Relaxed structures from a DFT study of H2 adsorbed on chlorinated monoclinic HfO2(-111), with 2.3 terminal Cl and 6.9 bridging Cl per nm²

They can include metastable forms and reference structures, such as a clean host or a free molecule. Learned potentials proposed many of the starting structures, and made any amorphous part.

A slab (Cl24H2Hf36O60), relaxed in r2SCAN+rVV10 with the first 42 atoms held:
122
Lattice="11.8704 0 0 -4.9449 11.0328 0 0 0 28" pbc="T T F"
Cl 4.511 2.11 5
Cl -1.092 5.788 5.001
Cl 5.171 9.465 5
Cl -0.351 2.509 5.469
Cl 5.913 6.187 5.468
Cl 0.31 9.863 5.469
Cl 7.944 3.608 5.684
Cl 2.34 7.286 5.684
Cl -3.265 10.963 5.684
Cl 7.888 0.628 5.99
Cl 2.283 4.305 5.99
Cl -3.322 7.982 5.99
O 10.39 0.469 7.192
Hf 9.594 2.335 7.177
O 4.785 4.146 7.191
Hf 3.989 6.012 7.177
O -0.821 7.824 7.192
Hf -1.616 9.69 7.177
Hf 3.752 2.41 7.281
Hf -1.853 6.087 7.281
Hf 4.412 9.765 7.281
O 4.139 0.48 7.472
O -1.466 4.158 7.473
O 4.799 7.835 7.473
Hf 6.124 0.074 7.667
Hf 0.519 3.752 7.667
Hf 6.784 7.429 7.666
O 1.78 2.051 7.759
O 8.045 5.729 7.76
O 2.44 9.406 7.759
Hf 0.452 0.42 7.875
Hf 6.717 4.098 7.874
Hf 1.112 7.775 7.874
O 5.896 2.092 8.122
O 0.29 5.77 8.122
O 6.556 9.447 8.122
O -0.585 2.196 8.509
O 5.681 5.873 8.509
O 0.076 9.551 8.509
O 8.383 2.891 8.671
O 2.777 6.569 8.671
O -2.828 10.246 8.671
O 3.76 2.921 9.388
O -1.846 6.599 9.389
O 4.42 10.276 9.388
O 6.624 0.19 9.748
O 1.019 3.868 9.748
O 7.284 7.545 9.748
O 0.229 0.289 9.986
O 6.495 3.967 9.985
O 0.89 7.644 9.986
Hf 5.439 2.032 10.284
Hf -0.167 5.71 10.284
Hf 6.099 9.387 10.284
O 4.192 0.409 10.451
O -1.413 4.087 10.451
O 4.852 7.764 10.451
Hf -0.273 2.315 10.623
Hf 5.993 5.993 10.622
Hf 0.387 9.67 10.623
Hf 8.528 3.477 10.667
Hf 2.922 7.154 10.667
Hf -2.683 10.832 10.667
O 9.672 1.692 10.828
O 4.067 5.369 10.828
O -1.538 9.047 10.828
Hf 8.43 0.061 10.981
Hf 2.824 3.739 10.982
Hf -2.781 7.417 10.982
O 1.755 1.819 11.296
O 8.02 5.497 11.296
O 2.415 9.174 11.296
O 7.238 1.909 11.516
O 1.633 5.585 11.517
O -3.972 9.263 11.516
O 4.497 2.843 11.884
O -1.108 6.521 11.884
O 5.157 10.198 11.883
O -0.122 2.905 12.642
O 6.142 6.582 12.642
O 0.537 10.26 12.643
O 8.845 3.586 12.75
O 3.239 7.262 12.751
O -2.366 10.941 12.751
O 7.975 0.001 13.145
O 2.37 3.678 13.146
O -3.235 7.356 13.146
Hf 1.547 1.677 13.412
Hf 7.813 5.355 13.412
Hf 2.207 9.033 13.412
O 0.207 0.058 13.506
O 6.473 3.736 13.506
O 0.868 7.413 13.509
Hf 7.732 2.022 13.57
Hf 2.126 5.699 13.572
Hf -3.479 9.377 13.572
O 9.716 1.623 13.807
O 4.111 5.299 13.81
O -1.494 8.977 13.808
Hf 4.501 3.368 13.99
Hf -1.105 7.047 13.992
Hf 5.159 10.724 13.991
O 3.463 1.628 14.116
Hf -1.354 3.443 14.136
O -2.141 5.306 14.114
Hf 4.911 7.12 14.136
O 4.123 8.983 14.112
Hf -0.694 10.798 14.139
Cl 5.987 1.468 15.261
Cl 0.38 5.145 15.267
Cl 6.643 8.822 15.266
Cl 0.312 2.166 15.606
Cl 6.578 5.845 15.606
Cl 0.974 9.523 15.607
Cl 8.59 3.26 15.81
Cl 2.986 6.937 15.811
Cl -2.626 10.612 15.806
Cl 3.782 3.664 16.288
Cl -1.824 7.344 16.287
Cl 4.436 11.02 16.285
H 4.428 1.053 18.023
H 4.678 0.374 18.194

A slab (Cl24H2Hf36O60), relaxed in r2SCAN+rVV10 with the first 42 atoms held:
122
Lattice="11.8704 0 0 -4.9449 11.0328 0 0 0 28" pbc="T T F"
Cl 4.511 2.11 5
Cl -1.092 5.788 5.001
Cl 5.171 9.465 5
Cl -0.351 2.509 5.469
Cl 5.913 6.187 5.468
Cl 0.31 9.863 5.469
Cl 7.944 3.608 5.684
Cl 2.34 7.286 5.684
Cl -3.265 10.963 5.684
Cl 7.888 0.628 5.99
Cl 2.283 4.305 5.99
Cl -3.322 7.982 5.99
O 10.39 0.469 7.192
Hf 9.594 2.335 7.177
O 4.785 4.146 7.191
Hf 3.989 6.012 7.177
O -0.821 7.824 7.192
Hf -1.616 9.69 7.177
Hf 3.752 2.41 7.281
Hf -1.853 6.087 7.281
Hf 4.412 9.765 7.281
O 4.139 0.48 7.472
O -1.466 4.158 7.473
O 4.799 7.835 7.473
Hf 6.124 0.074 7.667
Hf 0.519 3.752 7.667
Hf 6.784 7.429 7.666
O 1.78 2.051 7.759
O 8.045 5.729 7.76
O 2.44 9.406 7.759
Hf 0.452 0.42 7.875
Hf 6.717 4.098 7.874
Hf 1.112 7.775 7.874
O 5.896 2.092 8.122
O 0.29 5.77 8.122
O 6.556 9.447 8.122
O -0.585 2.196 8.509
O 5.681 5.873 8.509
O 0.076 9.551 8.509
O 8.383 2.891 8.671
O 2.777 6.569 8.671
O -2.828 10.246 8.671
O 3.759 2.921 9.388
O -1.846 6.598 9.389
O 4.42 10.276 9.388
O 6.624 0.19 9.748
O 1.019 3.868 9.748
O 7.284 7.545 9.747
O 0.229 0.289 9.986
O 6.495 3.966 9.985
O 0.889 7.644 9.985
Hf 5.438 2.033 10.284
Hf -0.167 5.71 10.284
Hf 6.098 9.387 10.284
O 4.192 0.409 10.451
O -1.413 4.087 10.452
O 4.852 7.764 10.452
Hf -0.273 2.315 10.623
Hf 5.993 5.993 10.622
Hf 0.387 9.67 10.622
Hf 8.527 3.477 10.667
Hf 2.922 7.154 10.667
Hf -2.683 10.832 10.667
O 9.672 1.691 10.828
O 4.067 5.369 10.828
O -1.538 9.047 10.828
Hf 8.429 0.062 10.982
Hf 2.824 3.739 10.982
Hf -2.781 7.417 10.982
O 1.755 1.819 11.296
O 8.02 5.497 11.296
O 2.415 9.174 11.296
O 7.238 1.908 11.517
O 1.633 5.586 11.517
O -3.972 9.263 11.517
O 4.497 2.844 11.884
O -1.108 6.522 11.884
O 5.157 10.199 11.884
O -0.123 2.904 12.643
O 6.142 6.581 12.642
O 0.537 10.259 12.642
O 8.843 3.585 12.751
O 3.238 7.262 12.751
O -2.366 10.94 12.75
O 7.974 0 13.145
O 2.369 3.678 13.146
O -3.236 7.356 13.146
Hf 1.547 1.677 13.413
Hf 7.812 5.355 13.412
Hf 2.207 9.032 13.412
O 0.207 0.058 13.506
O 6.473 3.735 13.509
O 0.867 7.412 13.509
Hf 7.731 2.021 13.573
Hf 2.126 5.699 13.573
Hf -3.479 9.377 13.572
O 9.716 1.622 13.809
O 4.111 5.3 13.808
O -1.494 8.977 13.807
Hf 4.499 3.369 13.992
Hf -1.106 7.047 13.992
Hf 5.16 10.724 13.991
O 3.464 1.628 14.111
Hf -1.354 3.443 14.137
O -2.141 5.306 14.112
Hf 4.912 7.121 14.136
O 4.124 8.983 14.111
Hf -0.694 10.798 14.136
Cl 5.984 1.468 15.268
Cl 0.379 5.144 15.268
Cl 6.643 8.825 15.264
Cl 0.308 2.164 15.607
Cl 6.578 5.846 15.606
Cl 0.971 9.521 15.606
Cl 8.591 3.26 15.812
Cl 2.986 6.938 15.811
Cl -2.62 10.617 15.808
Cl 3.775 3.665 16.285
Cl -1.831 7.344 16.286
Cl 4.425 11.019 16.283
H 6.705 10.198 18.291
H 7.345 9.865 18.468

A slab (Cl24H2Hf36O60), relaxed in r2SCAN+rVV10 with the first 42 atoms held:
122
Lattice="11.8704 0 0 -4.9449 11.0328 0 0 0 28" pbc="T T F"
Cl 4.511 2.11 5
Cl -1.092 5.788 5.001
Cl 5.171 9.465 5
Cl -0.351 2.509 5.469
Cl 5.913 6.187 5.468
Cl 0.31 9.863 5.469
Cl 7.944 3.608 5.684
Cl 2.34 7.286 5.684
Cl -3.265 10.963 5.684
Cl 7.888 0.628 5.99
Cl 2.283 4.305 5.99
Cl -3.322 7.982 5.99
O 10.39 0.469 7.192
Hf 9.594 2.335 7.177
O 4.785 4.146 7.191
Hf 3.989 6.012 7.177
O -0.821 7.824 7.192
Hf -1.616 9.69 7.177
Hf 3.752 2.41 7.281
Hf -1.853 6.087 7.281
Hf 4.412 9.765 7.281
O 4.139 0.48 7.472
O -1.466 4.158 7.473
O 4.799 7.835 7.473
Hf 6.124 0.074 7.667
Hf 0.519 3.752 7.667
Hf 6.784 7.429 7.666
O 1.78 2.051 7.759
O 8.045 5.729 7.76
O 2.44 9.406 7.759
Hf 0.452 0.42 7.875
Hf 6.717 4.098 7.874
Hf 1.112 7.775 7.874
O 5.896 2.092 8.122
O 0.29 5.77 8.122
O 6.556 9.447 8.122
O -0.585 2.196 8.509
O 5.681 5.873 8.509
O 0.076 9.551 8.509
O 8.383 2.891 8.671
O 2.777 6.569 8.671
O -2.828 10.246 8.671
O 3.76 2.921 9.388
O -1.846 6.599 9.389
O 4.42 10.276 9.388
O 6.624 0.19 9.748
O 1.019 3.868 9.748
O 7.284 7.545 9.748
O 0.229 0.289 9.986
O 6.495 3.966 9.985
O 0.889 7.644 9.985
Hf 5.439 2.032 10.284
Hf -0.167 5.71 10.284
Hf 6.098 9.387 10.284
O 4.192 0.409 10.451
O -1.413 4.087 10.451
O 4.852 7.764 10.451
Hf -0.273 2.315 10.622
Hf 5.993 5.993 10.622
Hf 0.387 9.67 10.622
Hf 8.527 3.477 10.667
Hf 2.922 7.154 10.667
Hf -2.683 10.832 10.667
O 9.672 1.691 10.828
O 4.067 5.369 10.828
O -1.538 9.046 10.828
Hf 8.429 0.061 10.982
Hf 2.824 3.739 10.981
Hf -2.781 7.417 10.982
O 1.755 1.819 11.296
O 8.02 5.497 11.296
O 2.415 9.175 11.296
O 7.238 1.908 11.517
O 1.633 5.586 11.516
O -3.972 9.263 11.517
O 4.497 2.843 11.884
O -1.109 6.521 11.884
O 5.157 10.199 11.884
O -0.123 2.904 12.642
O 6.142 6.582 12.643
O 0.537 10.26 12.642
O 8.844 3.585 12.751
O 3.239 7.263 12.75
O -2.366 10.94 12.751
O 7.975 0.001 13.146
O 2.37 3.678 13.145
O -3.236 7.356 13.146
Hf 1.547 1.677 13.412
Hf 7.812 5.355 13.412
Hf 2.207 9.032 13.412
O 0.208 0.058 13.508
O 6.473 3.735 13.508
O 0.868 7.414 13.507
Hf 7.731 2.022 13.572
Hf 2.126 5.7 13.571
Hf -3.479 9.377 13.572
O 9.716 1.622 13.807
O 4.111 5.3 13.809
O -1.494 8.977 13.809
Hf 4.499 3.369 13.99
Hf -1.106 7.046 13.992
Hf 5.16 10.724 13.992
O 3.464 1.628 14.114
Hf -1.354 3.443 14.136
O -2.143 5.306 14.114
Hf 4.911 7.12 14.137
O 4.124 8.983 14.113
Hf -0.693 10.798 14.137
Cl 5.984 1.468 15.268
Cl 0.378 5.144 15.26
Cl 6.645 8.823 15.267
Cl 0.312 2.167 15.606
Cl 6.577 5.844 15.607
Cl 0.973 9.522 15.606
Cl 8.591 3.259 15.81
Cl 2.984 6.936 15.81
Cl -2.619 10.614 15.811
Cl 3.776 3.665 16.286
Cl -1.821 7.34 16.288
Cl 4.438 11.02 16.285
H 1.598 4.834 18.307
H 0.995 5.19 18.557

A slab (Cl24H2Hf36O60), relaxed in r2SCAN+rVV10 with the first 42 atoms held:
122
Lattice="11.8704 0 0 -4.9449 11.0328 0 0 0 28" pbc="T T F"
Cl 4.511 2.11 5
Cl -1.092 5.788 5.001
Cl 5.171 9.465 5
Cl -0.351 2.509 5.469
Cl 5.913 6.187 5.468
Cl 0.31 9.863 5.469
Cl 7.944 3.608 5.684
Cl 2.34 7.286 5.684
Cl -3.265 10.963 5.684
Cl 7.888 0.628 5.99
Cl 2.283 4.305 5.99
Cl -3.322 7.982 5.99
O 10.39 0.469 7.192
Hf 9.594 2.335 7.177
O 4.785 4.146 7.191
Hf 3.989 6.012 7.177
O -0.821 7.824 7.192
Hf -1.616 9.69 7.177
Hf 3.752 2.41 7.281
Hf -1.853 6.087 7.281
Hf 4.412 9.765 7.281
O 4.139 0.48 7.472
O -1.466 4.158 7.473
O 4.799 7.835 7.473
Hf 6.124 0.074 7.667
Hf 0.519 3.752 7.667
Hf 6.784 7.429 7.666
O 1.78 2.051 7.759
O 8.045 5.729 7.76
O 2.44 9.406 7.759
Hf 0.452 0.42 7.875
Hf 6.717 4.098 7.874
Hf 1.112 7.775 7.874
O 5.896 2.092 8.122
O 0.29 5.77 8.122
O 6.556 9.447 8.122
O -0.585 2.196 8.509
O 5.681 5.873 8.509
O 0.076 9.551 8.509
O 8.383 2.891 8.671
O 2.777 6.569 8.671
O -2.828 10.246 8.671
O 3.76 2.921 9.388
O -1.846 6.598 9.389
O 4.42 10.276 9.389
O 6.624 0.19 9.748
O 1.019 3.868 9.748
O 7.284 7.545 9.748
O 0.229 0.289 9.986
O 6.495 3.967 9.985
O 0.89 7.644 9.985
Hf 5.438 2.033 10.284
Hf -0.167 5.71 10.284
Hf 6.098 9.387 10.284
O 4.192 0.409 10.451
O -1.413 4.087 10.451
O 4.852 7.764 10.452
Hf -0.273 2.315 10.622
Hf 5.993 5.993 10.623
Hf 0.388 9.67 10.622
Hf 8.528 3.477 10.667
Hf 2.922 7.154 10.667
Hf -2.683 10.832 10.667
O 9.672 1.691 10.829
O 4.067 5.369 10.828
O -1.538 9.047 10.828
Hf 8.429 0.061 10.982
Hf 2.824 3.739 10.982
Hf -2.781 7.417 10.982
O 1.755 1.82 11.295
O 8.02 5.497 11.296
O 2.415 9.175 11.296
O 7.238 1.908 11.517
O 1.633 5.586 11.517
O -3.972 9.263 11.517
O 4.497 2.843 11.883
O -1.108 6.522 11.884
O 5.157 10.199 11.884
O -0.123 2.905 12.642
O 6.142 6.582 12.642
O 0.538 10.259 12.642
O 8.844 3.585 12.75
O 3.239 7.263 12.751
O -2.366 10.94 12.75
O 7.975 0.001 13.146
O 2.37 3.678 13.146
O -3.235 7.355 13.146
Hf 1.548 1.677 13.411
Hf 7.813 5.354 13.413
Hf 2.208 9.033 13.412
O 0.208 0.058 13.508
O 6.472 3.736 13.507
O 0.868 7.413 13.509
Hf 7.731 2.022 13.572
Hf 2.126 5.7 13.573
Hf -3.479 9.377 13.572
O 9.716 1.623 13.81
O 4.111 5.3 13.808
O -1.494 8.978 13.807
Hf 4.5 3.369 13.992
Hf -1.105 7.047 13.992
Hf 5.16 10.724 13.991
O 3.464 1.628 14.112
Hf -1.353 3.443 14.138
O -2.14 5.306 14.111
Hf 4.912 7.121 14.136
O 4.124 8.984 14.114
Hf -0.693 10.798 14.136
Cl 5.984 1.468 15.267
Cl 0.38 5.146 15.269
Cl 6.645 8.823 15.267
Cl 0.317 2.168 15.603
Cl 6.577 5.845 15.606
Cl 0.973 9.522 15.606
Cl 8.586 3.263 15.806
Cl 2.986 6.938 15.811
Cl -2.618 10.614 15.811
Cl 3.777 3.665 16.285
Cl -1.829 7.342 16.285
Cl 4.44 11.022 16.288
H 10.412 2.311 18.349
H -1.182 2.894 18.717
